Relaxed structures from a DFT study of an adlayer of dmbd on Ru/Si-terminated CsCl-type RuSi(110)

They can include metastable forms and reference structures, such as a clean host or a free molecule. Learned potentials proposed many of the starting structures, and made any amorphous part.

A slab (C42H70Ru56Si56), relaxed in rev-vdW-DF2 with the first 56 atoms held:
224
Lattice="14.3579 0 0 -4.786 11.8446 0 0 0 25" pbc="T T F"
Si 3.59 0 6
Si 10.768 0 6
Ru 1.196 0.846 6
Ru 8.375 0.846 6
Si 5.982 1.692 6
Si 13.161 1.692 6
Ru 3.59 2.538 6
Ru 10.768 2.538 6
Si 1.196 3.384 6
Si 8.375 3.384 6
Ru -1.196 4.23 6
Ru 5.982 4.23 6
Si 3.59 5.076 6
Si 10.768 5.076 6
Ru 1.196 5.922 6
Ru 8.375 5.922 6
Si -1.196 6.768 6
Si 5.982 6.768 6
Ru 3.59 7.614 6
Ru 10.768 7.614 6
Si 1.197 8.46 6
Si 8.375 8.46 6
Ru -1.196 9.306 6
Ru 5.982 9.306 6
Si -3.59 10.152 6
Si 3.59 10.152 6
Ru 1.197 10.999 6
Ru 8.375 10.999 6
Si 0 0 8.072
Si 7.179 0 8.072
Ru 4.786 0.846 8.072
Ru 11.965 0.846 8.072
Si 2.393 1.692 8.072
Si 9.572 1.692 8.072
Ru 0 2.538 8.072
Ru 7.179 2.538 8.072
Si 4.786 3.384 8.072
Si 11.965 3.384 8.072
Ru 2.393 4.23 8.072
Ru 9.572 4.23 8.072
Si 0 5.076 8.072
Si 7.179 5.076 8.072
Ru -2.393 5.922 8.072
Ru 4.786 5.922 8.072
Si 2.393 6.768 8.072
Si 9.572 6.768 8.072
Ru 0 7.614 8.072
Ru 7.179 7.614 8.072
Si -2.393 8.46 8.072
Si 4.786 8.46 8.072
Ru 2.393 9.306 8.072
Ru 9.572 9.306 8.072
Si 0 10.152 8.072
Si 7.179 10.152 8.072
Ru -2.393 10.999 8.072
Ru 4.786 10.999 8.072
Ru 8.325 0.852 9.986
Ru 3.577 2.541 9.988
Ru 10.765 2.536 10.012
Ru -1.188 4.265 10.011
Ru 6.005 4.261 10.049
Si 10.749 0.036 10.149
Ru 1.151 0.818 10.094
Si 8.414 3.404 10.14
Ru 1.205 5.934 10.063
Ru 8.342 5.968 10.131
Ru 10.8 7.544 10.076
Ru 3.588 7.662 10.072
Ru -1.175 9.269 10.09
Ru 5.969 9.317 10.081
Ru 1.172 10.976 10.119
Ru 8.379 10.953 10.129
Si 3.587 0.061 10.191
Si 5.976 1.728 10.164
Si 13.132 1.742 10.184
Si 1.192 3.38 10.163
Si 10.829 5.034 10.206
Si 3.599 5.072 10.188
Si -1.146 6.748 10.24
Si 5.964 6.774 10.188
Si 1.235 8.438 10.231
Si 8.393 8.474 10.228
Si -3.57 10.142 10.153
Si 3.57 10.182 10.181
Ru 7.273 2.553 12.04
Ru 11.934 0.846 12.085
Ru 4.743 1.035 12.109
Ru -0.041 2.585 12.099
Ru 2.446 4.117 12.099
Ru 9.643 4.193 12.09
Ru 4.764 5.908 12.122
Si 4.793 8.472 12.142
Ru 9.746 9.209 12.098
Ru -2.323 10.923 12.105
Ru 4.701 11.149 12.055
Ru -2.304 5.859 12.228
Si 9.649 6.748 12.158
Ru 0.075 7.616 12.232
Ru 7.153 7.706 12.199
Ru 2.479 9.388 12.247
Si 0.019 10.16 12.164
Si -0.002 0.109 12.285
Si -2.313 8.363 12.333
Si 7.123 5.167 12.39
Si 7.01 10.185 12.383
Si 7.045 0.026 12.528
Si 0.152 5.151 12.537
Si 2.336 1.663 12.677
Si 9.675 1.764 12.708
Si 4.881 3.477 12.788
Si 2.45 6.841 12.793
Si 11.84 3.251 12.892
H 7.591 3.127 13.91
H 2.012 4.043 13.918
H -2.895 10.914 13.91
C -4.049 11.06 13.944
C 7.749 4.254 14.021
H 5.128 0.762 14.055
H 8.869 4.324 14.119
H 9.972 9.994 14.071
C 6.239 0.508 14.241
C 0.95 4.413 14.2
H 3.827 10.723 14.251
C 7.174 10.73 14.285
H 0.44 3.444 14.385
C -2.351 6.039 14.431
C -0.13 7.895 14.424
C 7.319 7.9 14.399
H 8.323 8.354 14.394
C 3.071 9.916 14.38
H 8.225 10.456 14.381
H 7.148 11.83 14.416
H 6.62 1.508 14.508
H 4.097 5.974 14.475
C 9.516 1.381 14.614
C 2.361 1.53 14.637
C 3.104 6.49 14.605
H 10.093 0.447 14.68
H 8.479 1.046 14.747
H -1.395 5.585 14.727
H 7.406 6.859 14.716
H 0.632 8.642 14.665
H 3.678 9.072 14.715
H 3.268 0.908 14.778
H 12.597 1.925 14.847
C 12.094 2.912 14.82
C 4.919 3.533 14.754
H 11.186 5.393 14.764
H 0.188 6.923 14.818
H 2.649 2.526 14.989
H 3.946 4.014 14.974
C -2.49 7.392 14.997
H 3.416 7.482 14.957
C -1.441 8.285 14.979
H 4.765 2.495 15.095
H 12.876 3.631 15.091
H -0.98 10.381 15.083
H 9.741 7.198 15.173
C 6.442 8.645 15.313
C 6.386 10.006 15.315
C -4.211 11.75 15.282
C 7.168 4.547 15.378
C 1.244 5.046 15.527
C 2.144 10.325 15.475
C 1.445 11.485 15.454
C 1.323 0.995 15.565
C 5.913 4.159 15.695
C 2.306 5.862 15.721
C 10.585 7.634 15.727
C -1.469 9.604 15.694
C 9.869 2.248 15.787
C 11.013 2.963 15.874
H 10.369 8.69 15.916
H -2.472 9.95 15.967
H 9.145 5.026 16.108
H 5.556 6.837 16.061
H 8.912 10.141 16.135
H 1.959 8.382 16.322
H 4.407 0.328 16.423
C 8.097 5.133 16.414
C 5.779 7.855 16.406
H 4.669 10.854 16.394
C 9.356 11.107 16.401
H -0.234 3.787 16.492
C 5.766 10.759 16.468
H 6.173 11.777 16.544
C 5.487 0.223 16.627
H 7.869 2.377 16.589
H 7.909 6.204 16.582
H -0.878 9.532 16.626
C 0.351 4.691 16.685
H 10.608 7.122 16.708
C 2.119 9.409 16.665
H 8.53 11.754 16.741
H 5.86 1.24 16.836
H 11.78 4.737 16.841
H 4.851 8.326 16.753
C 8.88 2.079 16.915
H -0.36 5.513 16.889
C 1.365 1.537 16.974
H 1.896 2.496 17.013
C 11.39 3.744 17.11
C 5.45 4.201 17.138
C 2.667 6.23 17.148
H 8.809 1.011 17.184
H 4.428 3.809 17.23
H 3.563 6.852 17.195
H 3.079 9.424 17.209
H 6.44 7.766 17.29
H -4.353 10.939 17.279
H 0.364 1.678 17.412
H 7.979 4.636 17.387
H 1.323 9.639 17.383
H 5.98 10.251 17.424
H 1.904 0.837 17.642
H 0.916 4.525 17.613
H 5.461 5.216 17.565
H 0.81 11.487 17.551
H 12.199 3.232 17.664
H 1.854 6.776 17.656
H 9.128 2.634 17.826
H 6.101 3.583 17.782
H 10.557 3.892 17.807
H 2.858 5.33 17.754

A slab (C42H70Ru56Si56), relaxed in rev-vdW-DF2 with the first 56 atoms held:
224
Lattice="14.3579 0 0 -4.786 11.8446 0 0 0 25" pbc="T T F"
Si 3.59 0 6
Si 10.768 0 6
Ru 1.196 0.846 6
Ru 8.375 0.846 6
Si 5.982 1.692 6
Si 13.161 1.692 6
Ru 3.59 2.538 6
Ru 10.768 2.538 6
Si 1.196 3.384 6
Si 8.375 3.384 6
Ru -1.196 4.23 6
Ru 5.982 4.23 6
Si 3.59 5.076 6
Si 10.768 5.076 6
Ru 1.196 5.922 6
Ru 8.375 5.922 6
Si -1.196 6.768 6
Si 5.982 6.768 6
Ru 3.59 7.614 6
Ru 10.768 7.614 6
Si 1.197 8.46 6
Si 8.375 8.46 6
Ru -1.196 9.306 6
Ru 5.982 9.306 6
Si -3.59 10.152 6
Si 3.59 10.152 6
Ru 1.197 10.999 6
Ru 8.375 10.999 6
Si 0 0 8.072
Si 7.179 0 8.072
Ru 4.786 0.846 8.072
Ru 11.965 0.846 8.072
Si 2.393 1.692 8.072
Si 9.572 1.692 8.072
Ru 0 2.538 8.072
Ru 7.179 2.538 8.072
Si 4.786 3.384 8.072
Si 11.965 3.384 8.072
Ru 2.393 4.23 8.072
Ru 9.572 4.23 8.072
Si 0 5.076 8.072
Si 7.179 5.076 8.072
Ru -2.393 5.922 8.072
Ru 4.786 5.922 8.072
Si 2.393 6.768 8.072
Si 9.572 6.768 8.072
Ru 0 7.614 8.072
Ru 7.179 7.614 8.072
Si -2.393 8.46 8.072
Si 4.786 8.46 8.072
Ru 2.393 9.306 8.072
Ru 9.572 9.306 8.072
Si 0 10.152 8.072
Si 7.179 10.152 8.072
Ru -2.393 10.999 8.072
Ru 4.786 10.999 8.072
Ru 1.19 0.869 10.118
Ru 8.354 0.871 10.122
Ru 3.603 2.519 10.102
Ru 10.787 2.508 10.118
Ru -1.212 4.239 10.106
Ru 5.966 4.269 10.112
Ru 1.207 5.909 10.122
Ru 8.39 5.902 10.12
Ru 3.577 7.628 10.115
Ru 10.782 7.601 10.104
Ru -1.198 9.307 10.139
Ru 5.977 9.319 10.131
Ru 1.203 10.985 10.114
Ru 8.394 10.975 10.109
Si 5.979 1.686 10.198
Si 13.16 1.684 10.23
Si 1.206 3.388 10.209
Si 8.381 3.388 10.233
Si 3.588 5.081 10.229
Si 10.768 5.058 10.214
Si -1.183 6.776 10.235
Si 5.978 6.783 10.216
Si 1.19 8.454 10.24
Si 8.378 8.456 10.239
Si -3.59 10.141 10.218
Si 3.588 10.16 10.233
Si -1.197 11.84 10.239
Si 6.003 11.843 10.229
Si 7.161 0.015 12.21
Ru 4.796 0.795 12.226
Ru 12.061 0.789 12.25
Si 2.383 1.696 12.203
Si 9.626 1.68 12.177
Ru -0.047 2.603 12.221
Ru 7.117 2.624 12.215
Si 4.767 3.332 12.153
Si 11.958 3.368 12.205
Ru 2.455 4.191 12.23
Ru 9.588 4.151 12.249
Si 0.045 5.071 12.18
Si 7.173 5.095 12.182
Ru -2.403 5.948 12.217
Ru 4.717 5.986 12.231
Si 9.587 6.718 12.168
Si 2.391 6.788 12.213
Ru 7.195 7.594 12.238
Si -2.375 8.466 12.218
Si 4.832 8.492 12.221
Ru 9.6 9.247 12.225
Ru 2.41 9.342 12.245
Si 0.012 10.104 12.217
Si 7.174 10.125 12.226
Ru -2.424 11.06 12.245
Ru 4.754 11.071 12.239
Si 9.584 11.799 12.183
Ru 0.009 7.555 12.269
H 10.07 7.509 14.319
C 12.727 0.248 14.407
C 4.992 0.257 14.431
H 7.549 1.843 14.441
H 9.617 2.343 14.417
C -0.045 2.696 14.442
C 6.95 2.773 14.437
H 4.069 3.523 14.407
C 2.994 3.768 14.446
H 5.263 5.35 14.352
H 0.283 5.596 14.361
C 11.895 5.881 14.448
H 8.509 6.493 14.424
C 0.34 6.701 14.398
C 7.602 7.114 14.428
C 9.976 8.598 14.393
H 0.147 11.004 14.423
H 9.014 11.822 14.38
H 0.67 1.855 14.48
C 9.786 3.43 14.459
H -1.871 4.949 14.463
C 4.568 6.212 14.464
C 2.477 9.328 14.492
C -2.495 11.109 14.501
C 4.825 11.188 14.467
H 10.351 0.125 14.633
H 5.908 2.546 14.649
H 3.321 8.63 14.579
H -1.845 10.217 14.593
H 5.306 10.211 14.608
H 6.019 0.515 14.696
H 2.476 2.84 14.701
H 0.492 3.618 14.662
H 10.858 5.631 14.668
H 6.78 6.465 14.722
H 1.381 6.912 14.663
H 5.122 7.119 14.687
H 1.559 8.788 14.725
H -3.394 8.968 14.673
H -3.526 10.832 14.706
H 7.422 11.161 14.666
H 10.831 3.572 14.752
C 7.491 3.758 15.348
C 7.76 8.241 15.346
C 2.737 0.313 15.417
C 4.028 0.776 15.408
C 12.524 1.293 15.428
C 13.232 2.467 15.401
C 8.84 4.048 15.389
C -1.917 6.826 15.422
C -0.598 7.191 15.418
C 8.949 8.928 15.381
C 2.638 10.471 15.419
C 3.68 11.353 15.372
C 2.789 4.806 15.457
C 3.557 5.951 15.463
H 5.687 8.664 15.783
H 9.241 1.404 16.077
H 0.748 0.645 16.241
H 5.527 4.214 16.165
H -0.896 4.442 16.287
C 6.647 8.545 16.309
H 0.656 10.288 16.287
C 8.565 0.611 16.406
C 6.588 4.319 16.418
H 10.531 7.153 16.414
H 3.78 7.904 16.407
H 8.819 10.857 16.424
C 1.804 0.704 16.536
H 5.587 1.79 16.523
C -1.286 3.448 16.537
H 1.372 3.572 16.526
C 9.272 9.86 16.521
H 11.208 0.002 16.583
H 7.6 1.083 16.63
C 4.506 1.625 16.562
H 4.018 2.611 16.612
C 1.885 4.53 16.631
C 9.353 4.831 16.567
H 10.442 4.905 16.566
H 6.787 5.382 16.621
H 8.936 5.851 16.626
C -2.756 7.238 16.606
C -0.052 7.878 16.64
H 1.016 8.074 16.55
H -4.003 10.002 16.608
C 1.68 10.536 16.581
C 11.751 0.949 16.679
C 3.53 6.867 16.664
H 12.022 3.562 16.843
H 1.119 5.308 16.774
H 1.998 1.716 16.912
H -2.552 8.273 16.917
H -0.56 8.828 16.869
H 6.814 9.468 16.878
H 11.038 1.729 16.98
H 6.499 7.72 17.03
H 1.657 11.514 17.07
H 2.564 6.869 17.18
H 1.933 0.02 17.397
H 8.96 0.224 17.364
H -0.74 3.099 17.435
H 6.747 3.784 17.375
H 4.284 6.53 17.401
H 1.982 9.805 17.354
H 12.457 0.842 17.525
H 4.286 1.118 17.519
H 9.053 4.326 17.505
H -2.525 6.601 17.483
H -0.201 7.238 17.53
H 8.919 9.441 17.477
H 2.472 4.493 17.568

A slab (C42H70Ru56Si56), relaxed in rev-vdW-DF2 with the first 56 atoms held:
224
Lattice="14.3579 0 0 -4.786 11.8446 0 0 0 25" pbc="T T F"
Si 3.59 0 6
Si 10.768 0 6
Ru 1.196 0.846 6
Ru 8.375 0.846 6
Si 5.982 1.692 6
Si 13.161 1.692 6
Ru 3.59 2.538 6
Ru 10.768 2.538 6
Si 1.196 3.384 6
Si 8.375 3.384 6
Ru -1.196 4.23 6
Ru 5.982 4.23 6
Si 3.59 5.076 6
Si 10.768 5.076 6
Ru 1.196 5.922 6
Ru 8.375 5.922 6
Si -1.196 6.768 6
Si 5.982 6.768 6
Ru 3.59 7.614 6
Ru 10.768 7.614 6
Si 1.197 8.46 6
Si 8.375 8.46 6
Ru -1.196 9.306 6
Ru 5.982 9.306 6
Si -3.59 10.152 6
Si 3.59 10.152 6
Ru 1.197 10.999 6
Ru 8.375 10.999 6
Si 0 0 8.072
Si 7.179 0 8.072
Ru 4.786 0.846 8.072
Ru 11.965 0.846 8.072
Si 2.393 1.692 8.072
Si 9.572 1.692 8.072
Ru 0 2.538 8.072
Ru 7.179 2.538 8.072
Si 4.786 3.384 8.072
Si 11.965 3.384 8.072
Ru 2.393 4.23 8.072
Ru 9.572 4.23 8.072
Si 0 5.076 8.072
Si 7.179 5.076 8.072
Ru -2.393 5.922 8.072
Ru 4.786 5.922 8.072
Si 2.393 6.768 8.072
Si 9.572 6.768 8.072
Ru 0 7.614 8.072
Ru 7.179 7.614 8.072
Si -2.393 8.46 8.072
Si 4.786 8.46 8.072
Ru 2.393 9.306 8.072
Ru 9.572 9.306 8.072
Si 0 10.152 8.072
Si 7.179 10.152 8.072
Ru -2.393 10.999 8.072
Ru 4.786 10.999 8.072
Ru 1.191 0.847 10.114
Ru 8.375 0.835 10.116
Ru 3.589 2.527 10.116
Ru 10.763 2.539 10.114
Ru -1.197 4.22 10.116
Ru 5.977 4.231 10.115
Ru 1.191 5.923 10.114
Ru 8.375 5.911 10.116
Ru 3.589 7.603 10.116
Ru 10.762 7.616 10.114
Ru -1.197 9.296 10.116
Ru 5.977 9.307 10.114
Ru 1.191 10.999 10.115
Ru 8.375 10.988 10.116
Si 5.98 1.686 10.22
Si 13.146 1.682 10.232
Si 1.194 3.378 10.219
Si 8.36 3.373 10.233
Si 3.575 5.066 10.233
Si 10.765 5.07 10.219
Si -1.212 6.758 10.232
Si 5.98 6.762 10.22
Si 8.36 8.45 10.233
Si 1.194 8.455 10.219
Si -3.593 10.146 10.219
Si 3.575 10.142 10.233
Si -1.212 11.834 10.233
Si 5.98 11.838 10.219
Ru 4.749 0.84 12.234
Ru 11.978 0.827 12.231
Si 2.386 1.681 12.206
Si 9.597 1.671 12.191
Ru -0.037 2.534 12.233
Ru 7.192 2.517 12.232
Si 4.811 3.364 12.191
Si 11.958 3.373 12.206
Ru 2.405 4.21 12.231
Ru 9.535 4.224 12.233
Si 0.025 5.057 12.19
Si 7.173 5.065 12.206
Ru -2.381 5.904 12.231
Ru 4.749 5.916 12.234
Si 9.597 6.748 12.191
Si 2.387 6.757 12.206
Ru -0.037 7.609 12.233
Ru 7.192 7.594 12.232
Si -2.4 8.45 12.206
Si 4.812 8.44 12.191
Ru 2.406 9.287 12.232
Ru 9.534 9.302 12.233
Si 0.025 10.132 12.191
Si 7.172 10.142 12.206
Ru -2.382 10.979 12.231
Ru 4.75 10.992 12.233
Si -4.761 11.825 12.191
Si 2.387 11.833 12.206
H 13.589 0.049 14.37
C 12.525 0.329 14.372
H 8.803 1.729 14.368
C 7.739 2.011 14.371
H 4.014 3.423 14.369
C 2.95 3.707 14.371
H -0.773 5.126 14.37
C -1.837 5.408 14.372
H 8.804 6.81 14.37
C 7.74 7.09 14.371
H 4.017 8.498 14.368
C 2.953 8.782 14.371
H -0.776 10.196 14.369
C -1.839 10.479 14.371
C 4.754 0.88 14.486
C -0.034 2.581 14.485
C 9.54 4.263 14.485
C 4.757 5.954 14.486
C -0.032 7.654 14.485
C 9.536 9.346 14.485
C 4.758 11.03 14.486
H 5.425 0.005 14.589
H 7.181 1.107 14.624
H 0.638 1.707 14.587
H 2.39 2.805 14.625
H 10.213 3.39 14.588
H 11.961 4.505 14.627
H 5.428 5.08 14.589
H 7.182 6.186 14.625
H 0.639 6.779 14.588
H 2.394 7.879 14.625
H 10.21 8.473 14.586
H -2.4 9.577 14.625
H 5.43 10.157 14.589
H 7.181 11.27 14.626
H 10.112 0.09 14.681
H 5.325 1.783 14.681
H 0.535 3.486 14.679
H 10.107 5.168 14.681
H 5.327 6.858 14.681
H 0.539 8.558 14.68
H 10.104 10.251 14.68
C 3.624 0.755 15.419
C 12.33 1.395 15.365
C 13.194 2.453 15.418
C 7.545 3.075 15.366
C 8.41 4.133 15.419
C 2.759 4.772 15.365
C 3.626 5.828 15.419
C -2.03 6.474 15.364
C -1.162 7.529 15.418
C 7.544 8.155 15.366
C 8.407 9.215 15.419
C 2.761 9.846 15.366
C 3.628 10.902 15.419
C -2.031 11.545 15.364
H 8.769 0.964 16.417
H 3.983 2.661 16.415
H -0.808 4.36 16.416
H 8.764 6.039 16.418
H 3.984 7.734 16.416
H -0.803 9.436 16.414
H 8.761 11.121 16.417
H 10.868 0.236 16.462
H 0.971 0.295 16.485
C 11.341 1.218 16.49
H 6.083 1.915 16.462
H 10.547 1.985 16.489
C 6.56 2.896 16.493
H 1.293 3.617 16.461
H 5.767 3.665 16.497
C 1.77 4.596 16.491
H 10.863 5.319 16.461
H 0.979 5.367 16.493
C 11.337 6.301 16.488
H 6.084 6.993 16.463
H 10.542 7.068 16.483
C 6.559 7.974 16.492
H 1.297 8.689 16.461
H 5.765 8.742 16.495
C 1.775 9.669 16.493
H -3.497 10.39 16.46
H 0.983 10.439 16.497
C -3.022 11.371 16.488
C 3.531 1.686 16.604
C -1.259 3.385 16.603
C 8.317 5.062 16.606
C 3.534 6.758 16.605
C -1.255 8.461 16.603
C 8.31 10.145 16.604
C 3.535 11.832 16.606
H 7.283 0.15 16.923
H 2.493 1.852 16.919
H 12.059 3.55 16.915
H 7.279 5.224 16.923
H 2.495 6.923 16.92
H -2.293 8.627 16.917
H 7.271 10.308 16.917
H 4.056 1.246 17.476
H 11.852 1.304 17.465
H -0.738 2.945 17.477
H 7.073 2.976 17.467
H 8.845 4.623 17.476
H 2.282 4.677 17.466
H 4.059 6.319 17.476
H -2.513 6.388 17.464
H -0.731 8.021 17.475
H 7.071 8.057 17.466
H 2.288 9.747 17.467
H 8.834 9.705 17.477
H 4.063 11.393 17.476
H -2.513 11.456 17.464
